Relaxed structures: SnPbSi2Te6

In SnPbSi2Te6, every Te atom was replaced by S or Se. Each began in the structure of SnPbSi2Te6, and the atoms and the lattice relaxed within its symmetry.

SnPbSi2S6 (P312), relaxed in rVV10 (our DFT code):
{"group": "P312", "cell": {"a": 6.495, "c": 6.72}, "sites": [["Pb", "1c", "1/3", "2/3", 0], ["S", "6l", 0.3368, 0.0408, 0.2648], ["Si", "2g", 0, 0, 0.1721], ["Sn", "1e", "2/3", "1/3", 0]]}

SnPbSi2S6 (P312), relaxed in LDA (CP2K):
{"group": "P312", "cell": {"a": 6.302, "c": 6.496}, "sites": [["Pb", "1c", "1/3", "2/3", 0], ["S", "6l", 0.3409, 0.0387, 0.2681], ["Si", "2g", 0, 0, 0.1742], ["Sn", "1e", "2/3", "1/3", 0]]}

SnPbSi2Se6 (P312), relaxed in rVV10 (our DFT code):
{"group": "P312", "cell": {"a": 6.807, "c": 6.913}, "sites": [["Pb", "1c", "1/3", "2/3", 0], ["Se", "6l", 0.3385, 0.0311, 0.2726], ["Si", "2g", 0, 0, 0.1691], ["Sn", "1e", "2/3", "1/3", 0]]}

SnPbSi2Se6 (P312), relaxed in LDA (VASP):
{"group": "P312", "cell": {"a": 6.609, "c": 6.755}, "sites": [["Pb", "1c", "1/3", "2/3", 0], ["Se", "6l", 0.345, 0.0348, 0.2725], ["Si", "2g", 0, 0, 0.1702], ["Sn", "1e", "2/3", "1/3", 0]]}
